Relaxed structures: PdAl2 with Ag on 3 of 7 Pd sites

The cell and atoms relaxed within their starting symmetry. The learned potential PET-MAD chose the sites of any additives.

The crystal (Ag3Al14Pd4), relaxed in r2SCAN:
{"group": "R3", "cell": {"a": 11.164, "c": 10.335}, "sites": [["Ag", "9b", 0.1425, 0.7141, 0.8572], ["Al", "3a", 0, 0, 0.1012], ["Al", "3a", 0, 0, 0.6081], ["Al", "9b", 0.043, 0.2332, 0.7714], ["Al", "9b", 0.048, 0.244, 0.2778], ["Al", "9b", 0.1481, 0.7127, 0.1118], ["Al", "9b", 0.1484, 0.7192, 0.6026], ["Pd", "3a", 0, 0, 0.8567], ["Pd", "9b", 0.0473, 0.2382, 0.5239]]}
